Relaxed structures: Cmmm BiTi8O7(010) on Fm-3m Al(100)

3 cells of BiTi8O7(010) on 9 of Al(100), with [101] along [011]; the film is strained by +3.4% and −2.3% in the plane and −0.2% along its normal. The learned potential PET-MAD placed the film on the substrate, for up to three pairs of terminations. DFT then relaxed up to 6 Å on each side of the interface, with the rest of the substrate held and the rest of the film rigid, and the same atoms of each slab alone.

The interface (54 Al, 6 Bi, 42 O and 48 Ti atoms), relaxed in r2SCAN+rVV10:
150
Lattice="-8.4381 0 0 -2.8127 -8.4381 0 0 0 40.32" pbc="T T F"
Al -9.847 -7.035 6.607
Al -7.034 -7.035 6.607
Al -4.221 -7.035 6.607
Al -7.034 -4.223 6.607
Al -4.221 -4.223 6.607
Al -1.409 -4.223 6.607
Al -7.034 -1.41 6.607
Al -4.221 -1.41 6.607
Al -1.409 -1.41 6.607
Al -8.441 -5.627 8.637
Al -5.628 -5.627 8.637
Al -2.815 -5.627 8.637
Al -8.441 -2.814 8.637
Al -5.628 -2.814 8.637
Al -2.815 -2.814 8.637
Al -5.628 -0.002 8.637
Al -2.815 -0.002 8.637
Al -0.003 -0.002 8.637
Al -9.845 -7.032 10.65
Al -7.032 -7.032 10.65
Al -4.219 -7.032 10.65
Al -7.032 -4.219 10.65
Al -4.219 -4.219 10.65
Al -1.407 -4.219 10.65
Al -7.032 -1.407 10.65
Al -4.219 -1.407 10.65
Al -1.407 -1.407 10.65
Al -5.627 -8.419 12.619
Al -8.436 -5.631 12.63
Al -5.625 -5.622 12.634
Al -2.811 -5.624 12.59
Al -8.436 -2.832 12.618
Al -2.808 -2.797 12.604
Al -8.44 -0.013 12.601
Al -8.436 -8.433 12.659
Al -5.625 -2.817 12.663
Al -9.894 -6.997 14.58
Al -4.193 -7.038 14.589
Al -4.162 -4.254 14.577
Al -7.02 -4.235 14.649
Al -1.423 -4.215 14.59
Al -7.066 -1.39 14.576
Al -4.186 -1.411 14.582
Al -1.402 -1.405 14.587
Al -7.041 -7.017 14.659
Al -8.419 -2.865 16.543
Al -5.534 -2.808 16.472
Al -5.737 -0.003 16.489
Al -5.633 -8.38 16.551
Al -8.535 -5.669 16.569
Al -5.496 -5.586 16.564
Al -2.772 -2.763 16.568
Al -0.048 -0.044 16.591
Al -2.793 -5.615 16.743
Ti -10.31 -7.46 18.986
Ti -4.463 -6.653 19
Ti -9.465 -4.586 19.015
Ti -3.607 -3.775 19.011
Bi -7.384 -7.032 19.12
Bi -6.538 -4.207 19.105
Ti -8.488 -1.81 19.127
Bi -5.546 -1.401 19.083
Ti -2.61 -0.994 19.127
O -2.741 -5.62 19.281
O -1.804 -2.794 19.309
O -0.861 -0.005 19.309
O -10.292 -7.555 21.099
O -4.561 -6.495 21.101
O -9.354 -4.742 21.104
O -3.618 -3.683 21.106
O -8.423 -1.93 21.146
O -2.68 -0.869 21.145
Ti -6.044 -7.531 21.978
Ti -8.807 -6.513 21.959
Ti -5.106 -4.726 21.96
Ti -7.869 -3.705 21.98
Ti -4.17 -1.922 21.98
Ti -6.931 -0.877 21.978
O -7.893 -8.437 22.061
O -6.957 -5.617 22.063
O -6.02 -2.803 22.06
Ti -3.204 -7.022 22.452
Ti -2.271 -4.217 22.457
Ti -1.331 -1.399 22.486
Ti -7.894 -8.432 24.049
Ti -6.957 -5.619 24.049
Ti -6.019 -2.807 24.049
O -3.205 -7.027 24.475
O -2.268 -4.215 24.475
O -1.33 -1.402 24.475
Ti -5.061 -7.926 24.573
Ti -9.786 -6.122 24.571
Ti -4.123 -5.114 24.573
Ti -8.848 -3.309 24.571
Ti -3.186 -2.301 24.573
Ti -7.911 -0.497 24.571
O -9.217 -7.909 25.438
O -5.633 -6.138 25.437
O -8.279 -5.097 25.438
O -4.696 -3.326 25.437
O -7.341 -2.284 25.438
O -3.758 -0.513 25.437
Bi -3.668 -8.429 27.446
Ti -9.178 -7.91 27.449
O -7.419 -7.025 27.449
Ti -5.654 -6.145 27.448
Bi -2.731 -5.616 27.446
Ti -8.241 -5.098 27.449
O -6.482 -4.212 27.449
Ti -4.717 -3.333 27.448
Bi -1.793 -2.804 27.446
Ti -7.303 -2.285 27.449
O -5.544 -1.399 27.449
Ti -3.779 -0.52 27.448
O -9.246 -7.888 29.451
O -5.601 -6.158 29.451
O -8.308 -5.075 29.451
O -4.663 -3.345 29.451
O -7.37 -2.262 29.451
O -3.726 -0.532 29.451
Ti -5.042 -7.926 30.348
Ti -4.104 -5.114 30.348
Ti -3.167 -2.301 30.348
Ti -9.8 -6.119 30.352
Ti -8.862 -3.306 30.352
Ti -7.925 -0.494 30.352
O -3.203 -7.024 30.452
O -2.265 -4.211 30.452
O -1.327 -1.398 30.452
Ti -7.892 -8.429 30.78
Ti -6.954 -5.617 30.78
Ti -6.017 -2.804 30.78
Ti -3.208 -7.016 32.498
Ti -2.27 -4.203 32.498
Ti -1.333 -1.391 32.498
O -7.894 -8.427 32.785
O -6.956 -5.614 32.785
O -6.019 -2.801 32.785
Ti -5.996 -7.552 32.859
Ti -8.852 -6.484 32.861
Ti -5.058 -4.739 32.859
Ti -7.915 -3.671 32.861
Ti -4.121 -1.926 32.859
Ti -6.977 -0.858 32.861
O -10.226 -7.59 33.674
O -4.622 -6.445 33.675
O -9.289 -4.777 33.674
O -3.685 -3.632 33.675
O -8.351 -1.965 33.674
O -2.747 -0.819 33.675

The strained slab of Cmmm BiTi8O7(010) alone (6 Bi, 42 O and 48 Ti atoms), relaxed in r2SCAN+rVV10:
96
Lattice="-8.4381 0 0 -2.8127 -8.4381 0 0 0 28.8" pbc="T T F"
Bi -5.544 -1.4 6.645
O -1.81 -2.8 7.315
O -0.84 -0.003 7.314
Bi -7.447 -7.058 7.36
O -2.731 -5.62 7.373
Bi -6.453 -4.18 7.364
Ti -10.331 -7.497 7.588
Ti -4.557 -6.546 7.584
Ti -9.342 -4.695 7.583
Ti -3.57 -3.744 7.589
Ti -8.425 -1.9 7.567
Ti -2.663 -0.903 7.567
O -10.356 -7.545 9.507
O -4.493 -6.503 9.506
O -9.407 -4.737 9.505
O -3.543 -3.695 9.508
O -8.47 -1.911 9.492
O -2.616 -0.889 9.492
Ti -6.049 -7.54 10.328
Ti -8.789 -6.529 10.334
Ti -5.109 -4.711 10.336
Ti -7.849 -3.7 10.326
Ti -4.143 -1.916 10.35
O -6.949 -5.62 10.415
O -6.001 -2.771 10.401
Ti -6.943 -0.885 10.35
O -5.085 -0.03 10.4
Ti -3.207 -7.02 10.895
Ti -2.253 -4.22 10.895
Ti -1.324 -1.401 10.892
Ti -7.887 -8.433 12.443
Ti -6.95 -5.62 12.443
Ti -6.012 -2.807 12.443
O -3.198 -7.028 12.868
O -2.261 -4.215 12.868
O -1.323 -1.403 12.868
Ti -5.054 -7.927 12.966
Ti -9.779 -6.123 12.964
Ti -4.117 -5.114 12.966
Ti -8.842 -3.31 12.964
Ti -3.179 -2.302 12.966
Ti -7.904 -0.497 12.964
O -9.21 -7.91 13.832
O -5.627 -6.139 13.83
O -8.272 -5.097 13.832
O -4.689 -3.326 13.83
O -7.335 -2.285 13.832
O -3.752 -0.514 13.83
Bi -3.662 -8.43 15.839
Ti -9.171 -7.911 15.843
O -7.412 -7.026 15.842
Ti -5.647 -6.146 15.841
Bi -2.724 -5.617 15.839
Ti -8.234 -5.098 15.843
O -6.475 -4.213 15.842
Ti -4.71 -3.333 15.841
Bi -1.786 -2.804 15.839
Ti -7.296 -2.286 15.843
O -5.537 -1.4 15.842
Ti -3.772 -0.521 15.841
O -9.239 -7.888 17.844
O -5.594 -6.159 17.845
O -8.301 -5.076 17.844
O -4.656 -3.346 17.845
O -7.364 -2.263 17.844
O -3.719 -0.533 17.845
Ti -5.035 -7.927 18.742
Ti -9.793 -6.12 18.745
Ti -4.098 -5.115 18.742
Ti -8.855 -3.307 18.745
Ti -3.16 -2.302 18.742
Ti -7.918 -0.494 18.745
O -3.196 -7.025 18.845
O -2.258 -4.212 18.845
O -1.321 -1.399 18.845
Ti -7.885 -8.43 19.174
Ti -6.947 -5.617 19.174
Ti -6.01 -2.805 19.174
Ti -3.201 -7.017 20.891
Ti -2.263 -4.204 20.891
Ti -1.326 -1.391 20.891
O -7.887 -8.428 21.179
O -6.949 -5.615 21.179
O -6.012 -2.802 21.179
Ti -5.989 -7.553 21.252
Ti -8.846 -6.484 21.254
Ti -5.051 -4.74 21.252
Ti -7.908 -3.672 21.254
Ti -4.114 -1.927 21.252
Ti -6.971 -0.859 21.254
O -10.22 -7.591 22.068
O -4.615 -6.445 22.068
O -9.282 -4.778 22.068
O -3.678 -3.633 22.068
O -8.345 -1.965 22.068
O -2.74 -0.82 22.068

The interface (54 Al, 6 Bi, 42 O and 48 Ti atoms), relaxed in r2SCAN+rVV10:
150
Lattice="-8.4381 0 0 -2.8127 -8.4381 0 0 0 40.32" pbc="T T F"
Al -9.847 -7.035 6.687
Al -7.034 -7.035 6.687
Al -4.221 -7.035 6.687
Al -7.034 -4.223 6.687
Al -4.221 -4.223 6.687
Al -1.409 -4.223 6.687
Al -7.034 -1.41 6.687
Al -4.221 -1.41 6.687
Al -1.409 -1.41 6.687
Al -8.441 -5.627 8.716
Al -5.628 -5.627 8.716
Al -2.815 -5.627 8.716
Al -8.441 -2.814 8.716
Al -5.628 -2.814 8.716
Al -2.815 -2.814 8.716
Al -5.628 -0.002 8.716
Al -2.815 -0.002 8.716
Al -0.003 -0.002 8.716
Al -9.845 -7.032 10.73
Al -7.032 -7.032 10.73
Al -4.219 -7.032 10.73
Al -7.032 -4.219 10.73
Al -4.219 -4.219 10.73
Al -1.407 -4.219 10.73
Al -7.032 -1.407 10.73
Al -4.219 -1.407 10.73
Al -1.407 -1.407 10.73
Al -11.23 -8.422 12.689
Al -8.476 -8.426 12.7
Al -5.627 -5.624 12.651
Al -8.46 -2.828 12.691
Al -5.64 -2.813 12.663
Al -2.774 -2.823 12.701
Al -2.799 0.001 12.663
Al -8.491 -5.612 12.759
Al -2.761 -5.638 12.758
Al -7.063 -7.035 14.575
Al -4.191 -4.213 14.574
Al -7.056 -1.455 14.588
Al -4.217 -1.405 14.608
Al -1.378 -1.354 14.592
Al -4.277 -7.007 14.65
Al -6.978 -4.24 14.658
Al -9.961 -7.078 14.955
Al -9.735 -4.17 14.959
Al -5.63 -5.628 16.622
Al -6.393 -8.377 16.761
Al -3.49 -8.281 16.837
Al -8.306 -6.069 16.819
Al -2.96 -5.173 16.819
Al -7.79 -2.951 16.834
Al -4.89 -2.868 16.752
Al -2.199 -2.33 16.895
Al -6.268 -0.472 16.898
O -8.558 -6.134 18.647
O -2.714 -5.103 18.648
O -3.617 -7.924 18.656
O -7.657 -3.313 18.653
O -1.815 -2.297 18.706
O -6.647 -0.501 18.708
Ti -4.268 -6.129 19.521
Ti -7.005 -5.107 19.521
Ti -6.071 -2.31 19.54
Ti -2.389 -0.489 19.542
Ti -7.922 -7.918 19.553
O -6.094 -7.013 19.635
O -5.179 -4.223 19.634
Ti -3.351 -3.319 19.552
O -4.23 -1.4 19.651
Ti -10.782 -8.436 20.075
Ti -9.855 -5.619 20.051
Ti -8.931 -2.801 20.073
Ti -6.101 -7.02 21.641
Ti -5.172 -4.217 21.641
Ti -4.231 -1.4 21.645
O -10.792 -8.428 22.068
Ti -3.265 -6.519 22.14
O -9.855 -5.618 22.051
Ti -8.007 -4.718 22.139
O -8.919 -2.809 22.067
Ti -8.941 -7.53 22.151
Ti -2.331 -3.707 22.151
Ti -7.069 -1.909 22.157
Ti -1.391 -0.891 22.158
O -4.79 -7.545 23.014
O -7.419 -6.495 23.012
O -3.854 -4.741 23.011
O -6.484 -3.692 23.015
O -2.917 -1.928 23.017
O -5.544 -0.871 23.018
O -6.573 -8.431 25.024
Ti -4.808 -7.552 25.023
Bi -10.322 -7.023 25.021
Ti -7.394 -6.504 25.025
O -5.635 -5.619 25.024
Ti -3.87 -4.739 25.023
Bi -9.385 -4.21 25.021
Ti -6.456 -3.691 25.025
O -4.698 -2.806 25.024
Ti -2.933 -1.926 25.023
Bi -8.447 -1.397 25.021
Ti -5.519 -0.878 25.025
O -4.787 -7.547 27.034
O -7.434 -6.506 27.035
O -3.849 -4.734 27.034
O -6.496 -3.693 27.035
O -2.912 -1.921 27.034
O -5.558 -0.881 27.035
Ti -8.942 -7.533 27.904
Ti -3.274 -6.523 27.896
Ti -8.004 -4.72 27.904
Ti -2.336 -3.71 27.896
Ti -7.067 -1.907 27.904
Ti -1.399 -0.897 27.896
O -10.795 -8.436 27.994
O -9.858 -5.623 27.994
O -8.92 -2.81 27.994
Ti -6.108 -7.028 28.422
Ti -5.17 -4.215 28.422
Ti -4.233 -1.403 28.422
Ti -10.798 -8.431 29.974
Ti -9.86 -5.618 29.974
Ti -8.923 -2.805 29.974
O -6.11 -7.027 30.429
O -5.172 -4.214 30.429
O -4.234 -1.401 30.429
Ti -7.945 -7.932 30.507
Ti -4.272 -6.119 30.501
Ti -7.007 -5.12 30.507
Ti -3.335 -3.306 30.501
Ti -6.07 -2.307 30.507
Ti -2.397 -0.493 30.501
O -3.68 -7.898 31.356
O -8.542 -6.151 31.359
O -2.742 -5.085 31.356
O -7.604 -3.338 31.359
O -1.804 -2.273 31.356
O -6.666 -0.525 31.359
Ti -3.669 -7.973 33.248
Ti -2.731 -5.16 33.248
Ti -1.793 -2.347 33.248
Ti -8.559 -6.092 33.252
Ti -7.622 -3.279 33.252
Ti -6.684 -0.467 33.252
O -10.335 -7.027 33.531
O -9.398 -4.215 33.531
O -8.46 -1.402 33.531
Bi -6.579 -8.43 33.649
Bi -5.641 -5.617 33.649
Bi -4.704 -2.805 33.649

The strained slab of Cmmm BiTi8O7(010) alone (6 Bi, 42 O and 48 Ti atoms), relaxed in r2SCAN+rVV10:
96
Lattice="-8.4381 0 0 -2.8127 -8.4381 0 0 0 28" pbc="T T F"
O -3.734 -7.874 6.589
O -8.477 -6.188 6.589
O -2.796 -5.062 6.589
O -7.54 -3.375 6.589
O -1.859 -2.249 6.589
O -6.602 -0.563 6.589
O -6.106 -7.031 7.33
O -5.168 -4.218 7.33
O -4.23 -1.406 7.33
Ti -7.99 -7.917 7.367
Ti -4.221 -6.145 7.367
Ti -7.053 -5.104 7.367
Ti -3.284 -3.333 7.367
Ti -6.115 -2.292 7.367
Ti -2.346 -0.52 7.367
Ti -9.855 -5.625 7.794
Ti -8.918 -2.812 7.794
Ti -7.98 0 7.794
Ti -6.105 -7.031 9.393
Ti -5.168 -4.218 9.393
Ti -4.23 -1.406 9.393
O -9.856 -5.625 9.809
O -8.918 -2.812 9.809
O -7.981 0.001 9.809
Ti -8.948 -7.536 9.941
Ti -3.263 -6.527 9.942
Ti -8.01 -4.723 9.941
Ti -2.325 -3.714 9.942
Ti -7.072 -1.91 9.941
Ti -1.388 -0.901 9.942
O -4.8 -7.555 10.802
O -7.412 -6.507 10.803
O -3.862 -4.742 10.802
O -6.474 -3.695 10.803
O -2.925 -1.93 10.802
O -5.537 -0.882 10.803
Ti -4.806 -7.558 12.801
Bi -10.321 -7.029 12.798
Ti -7.392 -6.51 12.802
O -5.633 -5.625 12.802
Ti -3.868 -4.745 12.801
Bi -9.383 -4.216 12.798
Ti -6.455 -3.697 12.802
O -4.696 -2.812 12.802
Ti -2.931 -1.932 12.801
Bi -8.446 -1.404 12.798
Ti -5.517 -0.885 12.802
O -3.758 0.001 12.802
O -4.785 -7.553 14.812
O -7.432 -6.512 14.813
O -3.848 -4.74 14.812
O -6.494 -3.7 14.813
O -2.91 -1.927 14.812
O -5.557 -0.887 14.813
Ti -8.94 -7.539 15.681
Ti -3.272 -6.529 15.674
Ti -8.003 -4.726 15.681
Ti -2.335 -3.716 15.674
Ti -7.065 -1.914 15.681
Ti -1.397 -0.904 15.674
O -9.856 -5.629 15.772
O -8.919 -2.817 15.772
O -7.981 -0.004 15.772
Ti -6.106 -7.034 16.199
Ti -5.169 -4.221 16.199
Ti -4.231 -1.409 16.199
Ti -10.796 -8.437 17.752
Ti -9.859 -5.624 17.752
Ti -8.921 -2.812 17.752
O -6.108 -7.033 18.207
O -5.17 -4.22 18.207
O -4.233 -1.407 18.207
Ti -7.943 -7.938 18.284
Ti -4.271 -6.125 18.278
Ti -7.005 -5.126 18.284
Ti -3.333 -3.312 18.278
Ti -6.068 -2.313 18.284
Ti -2.395 -0.499 18.278
O -3.678 -7.904 19.134
O -8.54 -6.157 19.136
O -2.74 -5.092 19.134
O -7.603 -3.344 19.136
O -1.803 -2.279 19.134
O -6.665 -0.531 19.136
Ti -3.667 -7.979 21.026
Ti -8.558 -6.098 21.029
Ti -2.729 -5.166 21.026
Ti -7.62 -3.285 21.029
Ti -1.792 -2.354 21.026
Ti -6.683 -0.473 21.029
O -10.334 -7.033 21.308
O -9.396 -4.221 21.308
O -8.459 -1.408 21.308
Bi -6.577 -8.436 21.427
Bi -5.64 -5.623 21.427
Bi -4.702 -2.811 21.427
